Relaxed surfaces of TaV2W2Si10 (I4/mmm)

Miller indices refer to the conventional cell with roughly a = 3.2 Å, c = 39.6 Å. A slab's termination, or an adsorbate's site, needn't be the most stable one. Unless it was free, the lattice is the bulk crystal's, which may come from another functional.

A (110) slab (40 Si, 4 Ta, 8 V and 8 W atoms), relaxed in r2SCAN:
60
Lattice="4.506 0 0 -2.253 19.6439 0 0 0 21.6589" pbc="T T F"
Ta 0 0 7.38
Si 2.253 1.424 7.425
Si 2.253 6.56 7.441
Si 2.253 9.115 7.361
Si 0 10.529 7.361
Si 0 13.084 7.441
Si 0 18.22 7.425
Si 0 2.755 7.526
Si -0.001 5.192 7.473
Si 2.254 14.452 7.473
Si 2.253 16.889 7.526
V 2.252 3.973 7.552
W 0 7.856 7.557
W 2.253 11.788 7.557
V 0.001 15.671 7.552
Ta 2.253 0 9.668
Si 0 1.369 9.668
Si 2.253 2.702 9.717
V 0 3.963 9.72
Si 2.253 5.206 9.706
Si 0 6.531 9.7
W 2.253 7.858 9.709
Si 0 9.163 9.673
Si 2.253 10.481 9.673
W 0 11.786 9.709
Si 2.253 13.113 9.7
Si 0 14.438 9.706
V 2.253 15.681 9.72
Si 0 16.942 9.717
Si 2.253 18.275 9.668
Si 0 2.702 11.942
V 2.253 3.963 11.939
W 0 7.858 11.95
W 2.253 11.786 11.95
V 0 15.681 11.939
Si 2.253 16.942 11.942
Ta 0 0 11.991
Si 2.253 1.369 11.991
Si 0 5.206 11.952
Si 2.253 6.531 11.959
Si 2.253 9.163 11.986
Si 0 10.481 11.986
Si 0 13.113 11.959
Si 2.253 14.438 11.952
Si 0 18.275 11.991
Si 2.253 2.755 14.133
V -0.001 3.973 14.107
W 2.253 7.856 14.102
W 0 11.788 14.102
V 2.254 15.671 14.107
Si 0 16.889 14.133
Si 0 1.424 14.234
Si 2.252 5.192 14.186
Si 0 6.56 14.218
Si 2.253 13.084 14.218
Si 0.001 14.452 14.186
Si 2.253 18.22 14.234
Ta 2.253 0 14.279
Si 0 9.115 14.298
Si 2.253 10.529 14.298

A (110) slab with H added as an adsorbate (1 H, 80 Si, 8 Ta, 16 V and 16 W atoms), relaxed in r2SCAN with the first 60 atoms held:
121
Lattice="9.0119 0 0 -2.253 19.6439 0 0 0 21.6589" pbc="T T F"
Ta 0 0 6.13
Ta 4.506 0 6.13
Si 2.253 9.115 6.111
Si 6.758 9.115 6.111
Si 0 10.529 6.111
Si 4.506 10.529 6.111
Si 2.253 1.424 6.175
Si 6.759 1.424 6.175
Si -0.001 5.192 6.223
Si 4.505 5.192 6.223
Si 2.253 6.56 6.191
Si 6.759 6.56 6.191
Si 0 13.084 6.191
Si 4.505 13.084 6.191
Si 2.254 14.452 6.223
Si 6.76 14.452 6.223
Si 0 18.22 6.175
Si 4.506 18.22 6.175
Si 0 2.755 6.276
Si 4.506 2.755 6.276
V 2.252 3.973 6.302
V 6.758 3.973 6.302
W 0 7.856 6.307
W 4.506 7.856 6.307
W 2.253 11.788 6.307
W 6.759 11.788 6.307
V 0.001 15.671 6.302
V 4.507 15.671 6.302
Si 2.253 16.889 6.276
Si 6.759 16.889 6.276
Ta 2.253 0 8.418
Ta 6.759 0 8.418
Si 0 1.369 8.418
Si 4.506 1.369 8.418
Si 0 6.531 8.45
Si 4.506 6.531 8.45
Si 0 9.163 8.423
Si 4.506 9.163 8.423
Si 2.253 10.481 8.423
Si 6.759 10.481 8.423
Si 2.253 13.113 8.45
Si 6.759 13.113 8.45
Si 2.253 18.275 8.418
Si 6.759 18.275 8.418
Si 2.253 2.702 8.467
Si 6.759 2.702 8.467
V 0 3.963 8.47
V 4.506 3.963 8.47
Si 2.253 5.206 8.456
Si 6.759 5.206 8.456
W 2.253 7.858 8.459
W 6.759 7.858 8.459
W 0 11.786 8.459
W 4.506 11.786 8.459
Si 0 14.438 8.456
Si 4.506 14.438 8.456
V 2.253 15.681 8.47
V 6.759 15.681 8.47
Si 0 16.942 8.467
Si 4.506 16.942 8.467
Ta 0 -0.001 10.744
Ta 4.506 -0.001 10.742
Si 2.253 1.365 10.736
Si 6.759 1.363 10.739
Si 0 2.698 10.692
Si 4.507 2.696 10.694
V 2.253 3.963 10.689
V 6.759 3.962 10.69
Si 0 5.206 10.702
Si 4.505 5.204 10.705
Si 2.253 6.53 10.713
Si 6.759 6.529 10.713
W 0 7.854 10.697
W 4.506 7.857 10.696
Si 2.253 9.162 10.734
Si 6.758 9.161 10.732
Si 4.506 10.479 10.727
W 2.243 11.786 10.706
W 6.769 11.786 10.704
Si 0 13.127 10.71
Si 4.506 13.112 10.707
Si 2.255 14.439 10.701
Si 6.758 14.439 10.699
V 0.001 15.684 10.688
V 4.507 15.68 10.688
Si 2.253 16.946 10.694
Si 6.76 16.946 10.693
Si 0.001 18.28 10.739
Si 4.506 18.278 10.738
Si 0 10.482 10.766
W 4.506 11.781 12.844
Si 2.252 2.745 12.876
Si 6.762 2.744 12.874
V 0 3.971 12.852
V 4.507 3.969 12.858
Si 2.25 5.187 12.945
Si 6.761 5.187 12.947
W 2.254 7.861 12.855
W 6.76 7.861 12.854
Si 4.507 14.449 12.948
Si 0.006 14.462 12.916
V 2.255 15.669 12.853
V 6.763 15.665 12.851
Si 0.001 16.893 12.896
Si 4.51 16.894 12.872
Ta 2.249 0 13.018
Ta 6.764 -0.001 13.025
Si 0.003 1.418 12.989
Si 4.505 1.404 12.988
Si 0.001 6.564 12.978
Si 4.508 6.558 12.965
Si -0.001 9.105 13.028
Si 4.505 9.117 13.047
Si 2.271 10.527 13.039
Si 6.743 10.524 13.031
W 0 11.788 12.961
Si 2.28 13.085 12.967
Si 6.731 13.082 12.964
Si 2.253 18.236 12.994
Si 6.76 18.224 12.991
H -0.01 11.564 14.693

A (110) slab with H added as an adsorbate (1 H, 80 Si, 8 Ta, 16 V and 16 W atoms), relaxed in r2SCAN with the first 60 atoms held:
121
Lattice="9.0119 0 0 -2.253 19.6439 0 0 0 21.6589" pbc="T T F"
Ta 0 0 6.13
Ta 4.506 0 6.13
Si 2.253 9.115 6.111
Si 6.758 9.115 6.111
Si 0 10.529 6.111
Si 4.506 10.529 6.111
Si 2.253 1.424 6.175
Si 6.759 1.424 6.175
Si -0.001 5.192 6.223
Si 4.505 5.192 6.223
Si 2.253 6.56 6.191
Si 6.759 6.56 6.191
Si 0 13.084 6.191
Si 4.505 13.084 6.191
Si 2.254 14.452 6.223
Si 6.76 14.452 6.223
Si 0 18.22 6.175
Si 4.506 18.22 6.175
Si 0 2.755 6.276
Si 4.506 2.755 6.276
V 2.252 3.973 6.302
V 6.758 3.973 6.302
W 0 7.856 6.307
W 4.506 7.856 6.307
W 2.253 11.788 6.307
W 6.759 11.788 6.307
V 0.001 15.671 6.302
V 4.507 15.671 6.302
Si 2.253 16.889 6.276
Si 6.759 16.889 6.276
Ta 2.253 0 8.418
Ta 6.759 0 8.418
Si 0 1.369 8.418
Si 4.506 1.369 8.418
Si 0 6.531 8.45
Si 4.506 6.531 8.45
Si 0 9.163 8.423
Si 4.506 9.163 8.423
Si 2.253 10.481 8.423
Si 6.759 10.481 8.423
Si 2.253 13.113 8.45
Si 6.759 13.113 8.45
Si 2.253 18.275 8.418
Si 6.759 18.275 8.418
Si 2.253 2.702 8.467
Si 6.759 2.702 8.467
V 0 3.963 8.47
V 4.506 3.963 8.47
Si 2.253 5.206 8.456
Si 6.759 5.206 8.456
W 2.253 7.858 8.459
W 6.759 7.858 8.459
W 0 11.786 8.459
W 4.506 11.786 8.459
Si 0 14.438 8.456
Si 4.506 14.438 8.456
V 2.253 15.681 8.47
V 6.759 15.681 8.47
Si 0 16.942 8.467
Si 4.506 16.942 8.467
Ta 4.51 0 10.732
Ta 9.008 0 10.732
Si 6.759 1.369 10.727
Si 0 2.696 10.692
Si 4.507 2.695 10.692
V 2.253 3.957 10.697
V 6.759 3.962 10.686
Si -0.001 5.202 10.705
Si 4.506 5.202 10.705
Si 2.253 6.528 10.713
Si 6.759 6.529 10.712
W 0 7.857 10.702
W 4.505 7.858 10.702
Si 2.253 9.164 10.736
Si 6.759 9.162 10.738
Si 0 10.48 10.736
Si 4.506 10.482 10.738
W 2.253 11.787 10.702
W 6.759 11.786 10.702
Si 0 13.116 10.713
Si 4.506 13.115 10.712
Si 2.254 14.442 10.705
Si 6.759 14.442 10.705
V 0 15.687 10.697
V 4.506 15.682 10.686
Si 2.253 16.948 10.692
Si 6.758 16.949 10.692
Si 4.506 18.275 10.727
Si 2.253 1.381 10.75
Si 0 18.263 10.75
Si 6.758 2.748 12.873
Si 2.253 2.751 12.891
V 0 3.967 12.86
V 4.505 3.967 12.858
Si 6.757 5.187 12.939
W 2.254 7.855 12.851
W 6.758 7.852 12.855
W -0.001 11.789 12.851
W 4.506 11.792 12.855
Si 4.508 14.457 12.939
V 2.253 15.677 12.86
V 6.76 15.677 12.858
Si 0 16.893 12.891
Si 4.507 16.895 12.873
Ta 6.759 0 12.999
Si -0.002 1.414 12.963
Si 4.509 1.414 12.965
Si 2.252 5.191 12.951
Si 0.004 6.554 12.968
Si 4.503 6.553 12.97
Si 0 9.115 13.045
Si 4.506 9.114 13.043
Si 2.253 10.529 13.045
Si 6.759 10.53 13.043
Si 2.249 13.09 12.968
Si 6.762 13.091 12.97
Si 0.001 14.453 12.951
Si 2.255 18.23 12.963
Si 6.756 18.23 12.965
Ta 2.253 0 13.168
H 2.253 0 14.971

A (110) slab with H added as an adsorbate (1 H, 80 Si, 8 Ta, 16 V and 16 W atoms), relaxed in r2SCAN with the first 60 atoms held:
121
Lattice="9.0119 0 0 -2.253 19.6439 0 0 0 21.6589" pbc="T T F"
Ta 0 0 6.13
Ta 4.506 0 6.13
Si 2.253 9.115 6.111
Si 6.758 9.115 6.111
Si 0 10.529 6.111
Si 4.506 10.529 6.111
Si 2.253 1.424 6.175
Si 6.759 1.424 6.175
Si -0.001 5.192 6.223
Si 4.505 5.192 6.223
Si 2.253 6.56 6.191
Si 6.759 6.56 6.191
Si 0 13.084 6.191
Si 4.505 13.084 6.191
Si 2.254 14.452 6.223
Si 6.76 14.452 6.223
Si 0 18.22 6.175
Si 4.506 18.22 6.175
Si 0 2.755 6.276
Si 4.506 2.755 6.276
V 2.252 3.973 6.302
V 6.758 3.973 6.302
W 0 7.856 6.307
W 4.506 7.856 6.307
W 2.253 11.788 6.307
W 6.759 11.788 6.307
V 0.001 15.671 6.302
V 4.507 15.671 6.302
Si 2.253 16.889 6.276
Si 6.759 16.889 6.276
Ta 2.253 0 8.418
Ta 6.759 0 8.418
Si 0 1.369 8.418
Si 4.506 1.369 8.418
Si 0 6.531 8.45
Si 4.506 6.531 8.45
Si 0 9.163 8.423
Si 4.506 9.163 8.423
Si 2.253 10.481 8.423
Si 6.759 10.481 8.423
Si 2.253 13.113 8.45
Si 6.759 13.113 8.45
Si 2.253 18.275 8.418
Si 6.759 18.275 8.418
Si 2.253 2.702 8.467
Si 6.759 2.702 8.467
V 0 3.963 8.47
V 4.506 3.963 8.47
Si 2.253 5.206 8.456
Si 6.759 5.206 8.456
W 2.253 7.858 8.459
W 6.759 7.858 8.459
W 0 11.786 8.459
W 4.506 11.786 8.459
Si 0 14.438 8.456
Si 4.506 14.438 8.456
V 2.253 15.681 8.47
V 6.759 15.681 8.47
Si 0 16.942 8.467
Si 4.506 16.942 8.467
Si 2.247 1.389 10.746
Si 6.757 1.381 10.74
Si 0 2.701 10.691
Si 4.508 2.712 10.69
V 2.256 3.973 10.687
V 6.763 3.972 10.683
Si 0.007 5.207 10.705
Si 4.508 5.223 10.682
Si 2.253 6.536 10.711
Si 6.762 6.538 10.707
W 0 7.861 10.697
W 4.507 7.866 10.696
Si 2.252 9.164 10.733
Si 6.761 9.167 10.731
Si -0.001 10.48 10.733
Si 4.507 10.481 10.732
W 2.253 11.779 10.696
W 6.759 11.784 10.698
Si -0.002 13.108 10.709
Si 4.507 13.11 10.709
Si 2.25 14.423 10.685
Si 6.758 14.441 10.707
V -0.006 15.675 10.681
V 4.504 15.671 10.678
Si 2.251 16.928 10.684
Si 6.755 16.946 10.708
Si -0.006 18.258 10.738
Si 4.509 18.263 10.731
Ta 4.494 0.002 10.791
Ta 9.005 0.007 10.776
V 4.531 4.033 12.82
W 6.764 7.865 12.848
V 2.241 15.614 12.832
Si 2.332 2.786 12.888
Si 6.769 2.814 12.885
V 0.002 3.955 12.852
Si 2.25 5.208 12.944
Si 6.795 5.236 12.926
W 2.247 7.863 12.855
W -0.002 11.784 12.851
W 4.511 11.783 12.853
Si -0.024 14.436 12.928
Si 4.505 14.435 12.933
V 6.757 15.68 12.875
Si 0.035 16.867 12.873
Si 4.461 16.855 12.866
Ta 2.388 0.02 13.008
Si 4.574 1.565 13.045
Si -0.002 6.556 12.971
Si 4.505 6.578 12.966
Si -0.001 9.117 13.035
Si 4.508 9.112 13.041
Si 2.253 10.533 13.043
Si 6.761 10.531 13.045
Si 2.256 13.06 12.969
Si 6.763 13.074 12.968
Si 2.266 18.075 13.007
Si 6.849 18.22 12.982
Ta 4.46 19.586 13.002
Si 0.012 1.361 13.058
H 7.998 0.705 14.229

A (110) slab with N added as an adsorbate (1 N, 80 Si, 8 Ta, 16 V and 16 W atoms), relaxed in r2SCAN with the first 60 atoms held:
121
Lattice="9.0119 0 0 -2.253 19.6439 0 0 0 21.6589" pbc="T T F"
Ta 0 0 6.13
Ta 4.506 0 6.13
Si 2.253 9.115 6.111
Si 6.758 9.115 6.111
Si 0 10.529 6.111
Si 4.506 10.529 6.111
Si 2.253 1.424 6.175
Si 6.759 1.424 6.175
Si -0.001 5.192 6.223
Si 4.505 5.192 6.223
Si 2.253 6.56 6.191
Si 6.759 6.56 6.191
Si 0 13.084 6.191
Si 4.505 13.084 6.191
Si 2.254 14.452 6.223
Si 6.76 14.452 6.223
Si 0 18.22 6.175
Si 4.506 18.22 6.175
Si 0 2.755 6.276
Si 4.506 2.755 6.276
V 2.252 3.973 6.302
V 6.758 3.973 6.302
W 0 7.856 6.307
W 4.506 7.856 6.307
W 2.253 11.788 6.307
W 6.759 11.788 6.307
V 0.001 15.671 6.302
V 4.507 15.671 6.302
Si 2.253 16.889 6.276
Si 6.759 16.889 6.276
Ta 2.253 0 8.418
Ta 6.759 0 8.418
Si 0 1.369 8.418
Si 4.506 1.369 8.418
Si 0 6.531 8.45
Si 4.506 6.531 8.45
Si 0 9.163 8.423
Si 4.506 9.163 8.423
Si 2.253 10.481 8.423
Si 6.759 10.481 8.423
Si 2.253 13.113 8.45
Si 6.759 13.113 8.45
Si 2.253 18.275 8.418
Si 6.759 18.275 8.418
Si 2.253 2.702 8.467
Si 6.759 2.702 8.467
V 0 3.963 8.47
V 4.506 3.963 8.47
Si 2.253 5.206 8.456
Si 6.759 5.206 8.456
W 2.253 7.858 8.459
W 6.759 7.858 8.459
W 0 11.786 8.459
W 4.506 11.786 8.459
Si 0 14.438 8.456
Si 4.506 14.438 8.456
V 2.253 15.681 8.47
V 6.759 15.681 8.47
Si 0 16.942 8.467
Si 4.506 16.942 8.467
Ta 0 0.006 10.738
Ta 4.508 0.01 10.745
Si 2.257 1.379 10.725
Si 6.773 1.393 10.719
Si -0.002 2.689 10.717
Si 4.512 2.707 10.69
V 2.251 3.956 10.699
V 6.755 3.975 10.672
Si -0.006 5.191 10.719
Si 4.501 5.214 10.689
Si 2.251 6.529 10.71
Si 6.761 6.529 10.71
W 0.002 7.857 10.704
W 4.505 7.863 10.702
Si 2.251 9.165 10.735
Si 6.76 9.16 10.738
Si -0.003 10.477 10.73
Si 4.502 10.483 10.736
W 2.247 11.785 10.701
W 6.755 11.781 10.701
Si -0.009 13.118 10.712
Si 4.499 13.115 10.71
Si 2.241 14.436 10.709
Si 6.739 14.435 10.695
V -0.015 15.673 10.689
V 4.5 15.678 10.694
Si 2.251 16.938 10.676
Si 6.735 16.953 10.705
Si -0.009 18.245 10.716
Si 4.517 18.279 10.755
Si 6.676 2.788 12.84
V 4.462 4.005 12.836
W 2.254 7.852 12.849
W -0.001 11.786 12.844
Si 2.265 2.703 12.905
V -0.012 3.921 12.894
Si 2.189 5.202 12.919
Si 6.721 5.195 12.941
W 6.773 7.851 12.856
W 4.496 11.797 12.855
Si 4.373 14.43 12.931
V 2.173 15.726 12.866
V 6.683 15.651 12.867
Si -0.206 16.801 12.87
Si 4.54 16.857 12.938
Si 2.538 18.175 12.896
Ta 6.786 0.095 13.007
Si 0.016 6.543 12.968
Si 4.525 6.566 12.971
Si 0.007 9.116 13.049
Si 4.507 9.11 13.043
Si 2.246 10.523 13.041
Si 6.755 10.53 13.045
Si 2.239 13.097 12.973
Si 6.761 13.089 12.959
Si -0.08 14.4 12.978
Ta 0.161 19.49 12.971
Si 0.203 1.269 13.055
Si 4.499 1.527 13.052
Si 6.765 18.335 13.054
N 1.105 17.6 13.726

A (110) slab with N added as an adsorbate (1 N, 80 Si, 8 Ta, 16 V and 16 W atoms), relaxed in r2SCAN with the first 60 atoms held:
121
Lattice="9.0119 0 0 -2.253 19.6439 0 0 0 21.6589" pbc="T T F"
Ta 0 0 6.13
Ta 4.506 0 6.13
Si 2.253 9.115 6.111
Si 6.758 9.115 6.111
Si 0 10.529 6.111
Si 4.506 10.529 6.111
Si 2.253 1.424 6.175
Si 6.759 1.424 6.175
Si -0.001 5.192 6.223
Si 4.505 5.192 6.223
Si 2.253 6.56 6.191
Si 6.759 6.56 6.191
Si 0 13.084 6.191
Si 4.505 13.084 6.191
Si 2.254 14.452 6.223
Si 6.76 14.452 6.223
Si 0 18.22 6.175
Si 4.506 18.22 6.175
Si 0 2.755 6.276
Si 4.506 2.755 6.276
V 2.252 3.973 6.302
V 6.758 3.973 6.302
W 0 7.856 6.307
W 4.506 7.856 6.307
W 2.253 11.788 6.307
W 6.759 11.788 6.307
V 0.001 15.671 6.302
V 4.507 15.671 6.302
Si 2.253 16.889 6.276
Si 6.759 16.889 6.276
Ta 2.253 0 8.418
Ta 6.759 0 8.418
Si 0 1.369 8.418
Si 4.506 1.369 8.418
Si 0 6.531 8.45
Si 4.506 6.531 8.45
Si 0 9.163 8.423
Si 4.506 9.163 8.423
Si 2.253 10.481 8.423
Si 6.759 10.481 8.423
Si 2.253 13.113 8.45
Si 6.759 13.113 8.45
Si 2.253 18.275 8.418
Si 6.759 18.275 8.418
Si 2.253 2.702 8.467
Si 6.759 2.702 8.467
V 0 3.963 8.47
V 4.506 3.963 8.47
Si 2.253 5.206 8.456
Si 6.759 5.206 8.456
W 2.253 7.858 8.459
W 6.759 7.858 8.459
W 0 11.786 8.459
W 4.506 11.786 8.459
Si 0 14.438 8.456
Si 4.506 14.438 8.456
V 2.253 15.681 8.47
V 6.759 15.681 8.47
Si 0 16.942 8.467
Si 4.506 16.942 8.467
Si 2.269 1.385 10.735
Si 6.767 1.389 10.735
Si 0.012 2.721 10.686
Si 4.524 2.676 10.698
V 2.27 3.963 10.691
V 6.759 3.965 10.678
Si -0.007 5.225 10.677
Si 4.522 5.195 10.703
Si 2.263 6.521 10.706
Si 6.745 6.535 10.707
W -0.007 7.868 10.706
W 4.492 7.862 10.702
Si 2.245 9.165 10.741
Si 6.75 9.169 10.722
Si -0.001 10.476 10.734
Si 4.506 10.48 10.732
W 2.255 11.787 10.697
W 6.76 11.783 10.691
Si 0.006 13.11 10.706
Si 4.504 13.11 10.708
Si 6.76 14.423 10.683
Si 2.253 14.45 10.715
V 0.006 15.675 10.686
V 4.503 15.678 10.685
Si 6.759 16.923 10.684
Si 2.257 16.957 10.713
Si 0.011 18.255 10.73
Si 4.513 18.263 10.74
Ta 2.263 19.642 10.738
Ta 0.012 0.004 10.799
V 0.082 4.11 12.832
W 0.028 11.777 12.848
V 6.756 15.594 12.836
Si 2.307 2.717 12.907
Si 6.873 2.785 12.878
V 4.579 3.897 12.876
Si 2.499 5.124 12.909
Si 6.749 5.194 12.946
W 2.239 7.791 12.86
W 6.7 7.897 12.854
W 4.501 11.779 12.851
Si 0.006 14.424 12.936
Si 4.484 14.429 12.922
V 2.255 15.713 12.892
Si -0.028 16.862 12.883
Si 4.537 16.861 12.892
Ta 6.947 0.025 12.983
Si 0.034 1.666 13.049
Si 4.538 6.539 12.988
Si -0.23 6.635 12.958
Si 4.434 9.12 13.042
Si 2.264 10.494 13.007
Si 6.771 10.53 13.03
Si 2.256 13.108 12.957
Si 6.783 13.051 12.96
Si 6.753 18.012 13.033
Ta -0.164 19.633 12.972
Si 4.498 1.234 13.067
Si -0.036 9.141 13.094
Si 2.267 18.415 13.068
N 1.16 5.921 13.705
